Relaxed crystal structures

Cs6TlPb5Br18 (P-1), relaxed in r2SCAN+rVV10:
{"group": "P-1", "cell": {"a": 11.554, "b": 14.148, "c": 16.384, "alpha": 71.47, "beta": 87.77, "gamma": 67.94}, "sites": [["Tl", "1a", 0, 0, 0], ["Tl", "1f", 0.5, 0, 0.5], ["Pb", "1d", 0.5, 0, 0], ["Pb", "1b", 0, 0, 0.5], ["Pb", "2i", 0.6697, 0.6584, 0.3343], ["Pb", "2i", 0.167, 0.6736, 0.8314], ["Pb", "2i", 0.1648, 0.6677, 0.3317], ["Pb", "2i", 0.6715, 0.6663, 0.8346], ["Cs", "2i", 0.7943, 0.9821, 0.27], ["Cs", "2i", 0.4823, 0.6572, 0.5969], ["Cs", "2i", 0.1362, 0.3194, 0.9334], ["Cs", "2i", 0.2961, 0.9604, 0.2904], ["Cs", "2i", 0.9533, 0.6408, 0.6134], ["Cs", "2i", 0.6186, 0.3045, 0.9486], ["Br", "2i", 0.94, 0.1751, 0.0554], ["Br", "2i", 0.113, 0.8672, 0.1655], ["Br", "2i", 0.239, 0.0122, 0.9548], ["Br", "2i", 0.6145, 0.8334, 0.3989], ["Br", "2i", 0.6607, 0.8062, 0.6622], ["Br", "2i", 0.7283, 0.0684, 0.4688], ["Br", "2i", 0.2653, 0.5431, 0.7232], ["Br", "2i", 0.8016, 0.5157, 0.5135], ["Br", "2i", 0.4538, 0.1943, 0.8428], ["Br", "2i", 0.9151, 0.6744, 0.284], ["Br", "2i", 0.5784, 0.3523, 0.6176], ["Br", "2i", 0.3148, 0.4828, 0.98], ["Br", "2i", 0.9921, 0.1405, 0.317], ["Br", "2i", 0.3914, 0.7318, 0.8096], ["Br", "2i", 0.0511, 0.3953, 0.1376], ["Br", "2i", 0.0549, 0.8134, 0.4337], ["Br", "2i", 0.7277, 0.4773, 0.7738], ["Br", "2i", 0.3895, 0.1414, 0.1055]]}

Cs6Pb5InBr18 (P-1), relaxed in r2SCAN+rVV10:
{"group": "P-1", "cell": {"a": 11.528, "b": 14.142, "c": 16.373, "alpha": 71.52, "beta": 87.94, "gamma": 67.91}, "sites": [["In", "1a", 0, 0, 0], ["In", "1f", 0.5, 0, 0.5], ["Pb", "1d", 0.5, 0, 0], ["Pb", "1b", 0, 0, 0.5], ["Pb", "2i", 0.6707, 0.6579, 0.3359], ["Pb", "2i", 0.167, 0.6741, 0.832], ["Pb", "2i", 0.1649, 0.668, 0.3308], ["Pb", "2i", 0.6707, 0.6666, 0.8341], ["Cs", "2i", 0.7925, 0.98, 0.2706], ["Cs", "2i", 0.4784, 0.6592, 0.5968], ["Cs", "2i", 0.1365, 0.3207, 0.9329], ["Cs", "2i", 0.2963, 0.9607, 0.2899], ["Cs", "2i", 0.9508, 0.6441, 0.6127], ["Cs", "2i", 0.6177, 0.3042, 0.9477], ["Br", "2i", 0.9419, 0.1734, 0.0493], ["Br", "2i", 0.107, 0.8748, 0.1613], ["Br", "2i", 0.2318, 0.0112, 0.9564], ["Br", "2i", 0.6137, 0.832, 0.4029], ["Br", "2i", 0.6556, 0.8092, 0.6615], ["Br", "2i", 0.7277, 0.0632, 0.4703], ["Br", "2i", 0.2642, 0.5426, 0.7244], ["Br", "2i", 0.8032, 0.514, 0.5148], ["Br", "2i", 0.4521, 0.193, 0.8419], ["Br", "2i", 0.9147, 0.6748, 0.2838], ["Br", "2i", 0.5779, 0.3528, 0.6178], ["Br", "2i", 0.3158, 0.4835, 0.9812], ["Br", "2i", 0.9916, 0.1391, 0.3166], ["Br", "2i", 0.39, 0.7338, 0.8097], ["Br", "2i", 0.0521, 0.3941, 0.1373], ["Br", "2i", 0.0576, 0.8134, 0.4336], ["Br", "2i", 0.7258, 0.4777, 0.7737], ["Br", "2i", 0.3915, 0.1412, 0.1052]]}

Cs6Pb5InBr18 (P21), relaxed in r2SCAN+rVV10:
{"group": "P2_1", "cell": {"a": 11.513, "b": 11.65, "c": 18.005, "beta": 106.16}, "sites": [["Cs", "2a", 0.0301, 0, 0.025], ["Cs", "2a", 0.1135, 0.5028, 0.3121], ["Cs", "2a", 0.2146, 0.0092, 0.3413], ["Cs", "2a", 0.3022, 0.5089, 0.6382], ["Cs", "2a", 0.3769, 0.0018, 0.6984], ["Cs", "2a", 0.4622, 0.4979, 0.9859], ["Pb", "2a", 0.0009, 0.2546, 0.5018], ["Pb", "2a", 0.1708, 0.752, 0.8328], ["Pb", "2a", 0.1717, 0.2525, 0.8345], ["Pb", "2a", 0.3305, 0.7527, 0.1673], ["Pb", "2a", 0.4994, 0.2554, 0.4982], ["In", "2a", 0.3296, 0.2528, 0.1653], ["Br", "2a", 0.0196, 0.0049, 0.4692], ["Br", "2a", 0.0947, 0.7848, 0.2019], ["Br", "2a", 0.0976, 0.228, 0.1931], ["Br", "2a", 0.1362, 0.7926, 0.6643], ["Br", "2a", 0.141, 0.2145, 0.6663], ["Br", "2a", 0.1558, 0.002, 0.8588], ["Br", "2a", 0.1962, 0.5022, 0.8124], ["Br", "2a", 0.2002, 0.7207, 0.0011], ["Br", "2a", 0.2071, 0.2806, 0.0047], ["Br", "2a", 0.2339, 0.2977, 0.4639], ["Br", "2a", 0.2337, 0.7133, 0.462], ["Br", "2a", 0.3112, 0.4961, 0.18], ["Br", "2a", 0.3437, 0.009, 0.1508], ["Br", "2a", 0.4378, 0.2203, 0.8712], ["Br", "2a", 0.4403, 0.7764, 0.8637], ["Br", "2a", 0.4566, 0.2273, 0.3266], ["Br", "2a", 0.4636, 0.0054, 0.5176], ["Br", "2a", 0.4703, 0.7851, 0.3329]]}

Cs6Pb5GaBr18 (P-1), relaxed in r2SCAN+rVV10:
{"group": "P-1", "cell": {"a": 11.476, "b": 14.099, "c": 16.297, "alpha": 71.83, "beta": 88.5, "gamma": 67.59}, "sites": [["Ga", "1a", 0, 0, 0], ["Ga", "1f", 0.5, 0, 0.5], ["Pb", "1d", 0.5, 0, 0], ["Pb", "1b", 0, 0, 0.5], ["Pb", "2i", 0.6718, 0.6579, 0.3379], ["Pb", "2i", 0.1654, 0.6727, 0.8343], ["Pb", "2i", 0.1677, 0.6679, 0.3274], ["Pb", "2i", 0.6666, 0.6704, 0.8315], ["Cs", "2i", 0.7906, 0.9765, 0.2685], ["Cs", "2i", 0.4656, 0.6678, 0.5946], ["Cs", "2i", 0.1307, 0.3165, 0.9349], ["Cs", "2i", 0.2929, 0.9604, 0.2876], ["Cs", "2i", 0.9425, 0.6555, 0.6056], ["Cs", "2i", 0.6198, 0.3017, 0.9486], ["Br", "2i", 0.9469, 0.158, 0.0547], ["Br", "2i", 0.1001, 0.8726, 0.152], ["Br", "2i", 0.2275, 0.01, 0.9617], ["Br", "2i", 0.6106, 0.8332, 0.4065], ["Br", "2i", 0.6438, 0.8172, 0.6586], ["Br", "2i", 0.728, 0.0472, 0.474], ["Br", "2i", 0.2598, 0.5438, 0.7243], ["Br", "2i", 0.8031, 0.5111, 0.5175], ["Br", "2i", 0.4486, 0.1938, 0.8416], ["Br", "2i", 0.9166, 0.6721, 0.2854], ["Br", "2i", 0.5741, 0.3564, 0.6179], ["Br", "2i", 0.316, 0.4799, 0.9832], ["Br", "2i", 0.9876, 0.14, 0.317], ["Br", "2i", 0.3856, 0.7354, 0.8096], ["Br", "2i", 0.0538, 0.3944, 0.1397], ["Br", "2i", 0.0686, 0.8141, 0.4317], ["Br", "2i", 0.7164, 0.4805, 0.7728], ["Br", "2i", 0.393, 0.1388, 0.1073]]}

Cs6NaPb5Br18 (P-1), relaxed in r2SCAN+rVV10:
{"group": "P-1", "cell": {"a": 11.458, "b": 14.1, "c": 16.347, "alpha": 71.82, "beta": 88.65, "gamma": 66.89}, "sites": [["Na", "1a", 0, 0, 0], ["Na", "1f", 0.5, 0, 0.5], ["Pb", "1d", 0.5, 0, 0], ["Pb", "1b", 0, 0, 0.5], ["Pb", "2i", 0.6706, 0.6652, 0.3371], ["Pb", "2i", 0.1645, 0.6675, 0.8358], ["Pb", "2i", 0.1708, 0.6708, 0.3262], ["Pb", "2i", 0.6631, 0.6705, 0.8296], ["Cs", "2i", 0.796, 0.9815, 0.2631], ["Cs", "2i", 0.4526, 0.6672, 0.5933], ["Cs", "2i", 0.127, 0.3138, 0.9321], ["Cs", "2i", 0.2867, 0.9729, 0.2814], ["Cs", "2i", 0.9414, 0.6546, 0.5992], ["Cs", "2i", 0.6229, 0.2958, 0.9475], ["Br", "2i", 0.9379, 0.1851, 0.0667], ["Br", "2i", 0.1266, 0.8565, 0.1755], ["Br", "2i", 0.2429, 0.0136, 0.9579], ["Br", "2i", 0.6067, 0.8455, 0.402], ["Br", "2i", 0.6396, 0.8139, 0.6565], ["Br", "2i", 0.7281, 0.0409, 0.4772], ["Br", "2i", 0.2617, 0.5251, 0.7256], ["Br", "2i", 0.7908, 0.5189, 0.5107], ["Br", "2i", 0.4517, 0.1888, 0.8404], ["Br", "2i", 0.9161, 0.677, 0.2907], ["Br", "2i", 0.5731, 0.3511, 0.622], ["Br", "2i", 0.3117, 0.4806, 0.9875], ["Br", "2i", 0.9754, 0.1478, 0.3218], ["Br", "2i", 0.3864, 0.7258, 0.8092], ["Br", "2i", 0.0594, 0.389, 0.1442], ["Br", "2i", 0.0768, 0.8139, 0.4334], ["Br", "2i", 0.7165, 0.4814, 0.7709], ["Br", "2i", 0.3971, 0.1458, 0.1045]]}

Cs8Pb7HgBr24 (P-1), relaxed in r2SCAN+rVV10:
{"group": "P-1", "cell": {"a": 11.522, "b": 11.644, "c": 11.504, "alpha": 89.77, "beta": 92.32, "gamma": 90.34}, "sites": [["Hg", "1a", 0, 0, 0], ["Pb", "1b", 0, 0, 0.5], ["Pb", "1c", 0, 0.5, 0], ["Pb", "1d", 0.5, 0, 0], ["Pb", "1e", 0.5, 0.5, 0], ["Pb", "1f", 0.5, 0, 0.5], ["Pb", "1g", 0, 0.5, 0.5], ["Pb", "1h", 0.5, 0.5, 0.5], ["Cs", "2i", 0.2613, 0.2437, 0.2067], ["Cs", "2i", 0.7814, 0.2482, 0.7129], ["Cs", "2i", 0.2884, 0.2447, 0.7349], ["Cs", "2i", 0.7969, 0.2473, 0.222], ["Br", "2i", 0.9846, 0.2423, 0.9732], ["Br", "2i", 0.4503, 0.2496, 0.4663], ["Br", "2i", 0.5247, 0.2495, 0.0449], ["Br", "2i", 0.0414, 0.2496, 0.5271], ["Br", "2i", 0.2405, 0.0224, 0.9598], ["Br", "2i", 0.7488, 0.0428, 0.4505], ["Br", "2i", 0.2473, 0.472, 0.9431], ["Br", "2i", 0.748, 0.4573, 0.4438], ["Br", "2i", 0.9594, 0.9771, 0.7574], ["Br", "2i", 0.4501, 0.9572, 0.2479], ["Br", "2i", 0.9427, 0.5293, 0.7483], ["Br", "2i", 0.4439, 0.5427, 0.2474]]}

Cs6Pb5AuBr18 (P-1), relaxed in r2SCAN+rVV10:
{"group": "P-1", "cell": {"a": 11.482, "b": 14.138, "c": 16.275, "alpha": 71.01, "beta": 88.9, "gamma": 67.02}, "sites": [["Au", "1a", 0, 0, 0], ["Au", "1f", 0.5, 0, 0.5], ["Pb", "1d", 0.5, 0, 0], ["Pb", "1b", 0, 0, 0.5], ["Pb", "2i", 0.6772, 0.653, 0.337], ["Pb", "2i", 0.1563, 0.6734, 0.8394], ["Pb", "2i", 0.1714, 0.6671, 0.3266], ["Pb", "2i", 0.656, 0.6743, 0.8302], ["Cs", "2i", 0.7924, 0.9725, 0.2649], ["Cs", "2i", 0.4393, 0.6771, 0.5889], ["Cs", "2i", 0.1341, 0.3128, 0.9341], ["Cs", "2i", 0.2948, 0.9562, 0.2808], ["Cs", "2i", 0.9216, 0.6717, 0.5968], ["Cs", "2i", 0.6284, 0.2966, 0.9471], ["Br", "2i", 0.9501, 0.1628, 0.0597], ["Br", "2i", 0.1098, 0.8649, 0.158], ["Br", "2i", 0.2467, 0.013, 0.9579], ["Br", "2i", 0.612, 0.8262, 0.4063], ["Br", "2i", 0.6036, 0.8462, 0.643], ["Br", "2i", 0.7321, 0.0211, 0.4822], ["Br", "2i", 0.2449, 0.5463, 0.727], ["Br", "2i", 0.8174, 0.5049, 0.5142], ["Br", "2i", 0.454, 0.1979, 0.8416], ["Br", "2i", 0.9175, 0.6764, 0.2844], ["Br", "2i", 0.5657, 0.3675, 0.6173], ["Br", "2i", 0.323, 0.4708, 0.993], ["Br", "2i", 0.9873, 0.1382, 0.3157], ["Br", "2i", 0.3775, 0.7335, 0.8093], ["Br", "2i", 0.0636, 0.3911, 0.142], ["Br", "2i", 0.0889, 0.8123, 0.4366], ["Br", "2i", 0.709, 0.4905, 0.7634], ["Br", "2i", 0.3972, 0.139, 0.1107]]}

Cs6Pb5InBr18 (P-1), relaxed in HSEsol:
{"group": "P-1", "cell": {"a": 11.555, "b": 14.127, "c": 16.343, "alpha": 72.2, "beta": 88.39, "gamma": 67.34}, "sites": [["In", "1a", 0, 0, 0], ["In", "1f", 0.5, 0, 0.5], ["Pb", "1d", 0.5, 0, 0], ["Pb", "1b", 0, 0, 0.5], ["Pb", "2i", 0.6694, 0.6594, 0.334], ["Pb", "2i", 0.1662, 0.6735, 0.8316], ["Pb", "2i", 0.164, 0.6676, 0.3311], ["Pb", "2i", 0.67, 0.6655, 0.8344], ["Cs", "2i", 0.7878, 0.9833, 0.2694], ["Cs", "2i", 0.4726, 0.66, 0.5954], ["Cs", "2i", 0.131, 0.3214, 0.9331], ["Cs", "2i", 0.2931, 0.9679, 0.2861], ["Cs", "2i", 0.9476, 0.6474, 0.6091], ["Cs", "2i", 0.6159, 0.3071, 0.9454], ["Br", "2i", 0.9401, 0.1745, 0.0469], ["Br", "2i", 0.0991, 0.8771, 0.1615], ["Br", "2i", 0.2339, 0.0052, 0.9611], ["Br", "2i", 0.6104, 0.8362, 0.3968], ["Br", "2i", 0.6497, 0.8053, 0.6624], ["Br", "2i", 0.7282, 0.061, 0.4753], ["Br", "2i", 0.2598, 0.547, 0.7208], ["Br", "2i", 0.7926, 0.515, 0.5162], ["Br", "2i", 0.4444, 0.194, 0.8443], ["Br", "2i", 0.9174, 0.6662, 0.2878], ["Br", "2i", 0.5825, 0.3421, 0.6242], ["Br", "2i", 0.3098, 0.4819, 0.9802], ["Br", "2i", 0.9859, 0.1386, 0.318], ["Br", "2i", 0.39, 0.7294, 0.8153], ["Br", "2i", 0.0536, 0.391, 0.1421], ["Br", "2i", 0.0496, 0.8151, 0.4318], ["Br", "2i", 0.7181, 0.4789, 0.7721], ["Br", "2i", 0.3875, 0.1432, 0.1037]]}

Cs8TlPb8Br23 (Cm), relaxed in r2SCAN+rVV10:
{"group": "Im", "cell": {"a": 11.542, "b": 23.96, "c": 11.504, "beta": 93.68}, "sites": [["Tl", "2a", 0.9807, 0, 0.9769], ["Br", "2a", 0.4975, 0, 0.4648], ["Br", "2a", 0.5316, 0, 0.0248], ["Br", "2a", 0.0329, 0, 0.5489], ["Cs", "2a", 0.2933, 0, 0.2183], ["Cs", "2a", 0.7599, 0, 0.6779], ["Cs", "2a", 0.316, 0, 0.7157], ["Cs", "2a", 0.7703, 0, 0.2392], ["Pb", "4b", -0.0056, 0.1269, 0.0001], ["Pb", "4b", 0.5024, 0.1263, 0.5022], ["Pb", "4b", 0.4921, 0.1251, -0.001], ["Pb", "4b", 0.0015, 0.1235, 0.4948], ["Br", "4b", 0.2377, 0.0925, 0.9462], ["Br", "4b", 0.7485, 0.1116, 0.4385], ["Br", "4b", 0.0449, 0.0893, 0.2478], ["Br", "4b", 0.5614, 0.1063, 0.7559], ["Br", "4b", 0.9396, 0.1376, 0.7406], ["Br", "4b", 0.4377, 0.1441, 0.2463], ["Br", "4b", 0.7437, 0.1401, 0.0632], ["Br", "4b", 0.2534, 0.1419, 0.558], ["Br", "4b", 0.0456, 0.2582, 0.0413], ["Br", "4b", 0.4695, 0.2503, 0.9639], ["Cs", "4b", 0.7335, 0.2455, 0.8064], ["Cs", "4b", 0.6961, 0.2516, 0.2735]]}

Cs6Pb5InBr18 (P1), relaxed in r2SCAN+rVV10:
{"group": "P1", "cell": {"a": 11.521, "b": 14.043, "c": 16.448, "alpha": 71.13, "beta": 86.64, "gamma": 68.25}, "sites": [["In", "1a", 0.0107, -0.0024, 0.0008], ["Cs", "1a", 0.5097, 0.0258, 0.0001], ["In", "1a", 0.6247, 0.3161, 0.9528], ["Cs", "1a", 0.393, 0.7076, 0.0467], ["Pb", "1a", 0.4986, 0.0029, 0.5023], ["Pb", "1a", 0.0019, -0.0019, 0.5039], ["Pb", "1a", 0.6708, 0.6554, 0.338], ["Pb", "1a", 0.3344, 0.3495, 0.6592], ["Pb", "1a", 0.1706, 0.6667, 0.8344], ["Pb", "1a", 0.8378, 0.3225, 0.1654], ["Pb", "1a", 0.1707, 0.6677, 0.3238], ["Pb", "1a", 0.832, 0.3265, 0.6751], ["Pb", "1a", 0.6671, 0.6623, 0.8322], ["Pb", "1a", 0.3282, 0.3291, 0.1635], ["Cs", "1a", 0.8147, 0.9753, 0.2749], ["Cs", "1a", 0.1902, 0.0183, 0.7335], ["Cs", "1a", 0.4848, 0.6527, 0.5972], ["Cs", "1a", 0.5205, 0.3468, 0.3927], ["Cs", "1a", 0.1354, 0.3238, 0.9264], ["Cs", "1a", 0.8571, 0.6845, 0.0669], ["Cs", "1a", 0.2962, 0.9451, 0.3039], ["Cs", "1a", 0.7047, 0.0372, 0.7196], ["Cs", "1a", 0.9516, 0.6462, 0.6064], ["Cs", "1a", 0.0381, 0.3647, 0.3822], ["Br", "1a", 0.9326, 0.1835, 0.0439], ["Br", "1a", 0.076, 0.8161, 0.9507], ["Br", "1a", 0.1343, 0.8772, 0.1593], ["Br", "1a", 0.8853, 0.1178, 0.8435], ["Br", "1a", 0.2186, 0.0251, 0.9453], ["Br", "1a", 0.8117, 0.9603, 0.0633], ["Br", "1a", 0.6119, 0.8414, 0.4062], ["Br", "1a", 0.3973, 0.1475, 0.6097], ["Br", "1a", 0.6511, 0.8154, 0.654], ["Br", "1a", 0.3473, 0.1887, 0.3499], ["Br", "1a", 0.7252, 0.0615, 0.4755], ["Br", "1a", 0.2785, 0.9357, 0.5353], ["Br", "1a", 0.2544, 0.553, 0.7087], ["Br", "1a", 0.7303, 0.4686, 0.267], ["Br", "1a", 0.8024, 0.5123, 0.524], ["Br", "1a", 0.1985, 0.4829, 0.4758], ["Br", "1a", 0.4633, 0.2459, 0.8262], ["Br", "1a", 0.5531, 0.798, 0.1739], ["Br", "1a", 0.9178, 0.6777, 0.2844], ["Br", "1a", 0.0814, 0.3274, 0.7129], ["Br", "1a", 0.5807, 0.3528, 0.6017], ["Br", "1a", 0.4265, 0.6392, 0.3886], ["Br", "1a", 0.3351, 0.466, 0.9764], ["Br", "1a", 0.6819, 0.5047, 0.0116], ["Br", "1a", 0.9886, 0.1418, 0.3195], ["Br", "1a", 0.011, 0.8582, 0.6873], ["Br", "1a", 0.3873, 0.7338, 0.804], ["Br", "1a", 0.6136, 0.257, 0.1888], ["Br", "1a", 0.0475, 0.4067, 0.1399], ["Br", "1a", 0.9423, 0.6057, 0.8572], ["Br", "1a", 0.0719, 0.8131, 0.4359], ["Br", "1a", 0.943, 0.1863, 0.5654], ["Br", "1a", 0.6941, 0.4581, 0.7848], ["Br", "1a", 0.2814, 0.5299, 0.2187], ["Br", "1a", 0.3145, 0.1517, 0.1232], ["Br", "1a", 0.6093, 0.8398, 0.8965]]}
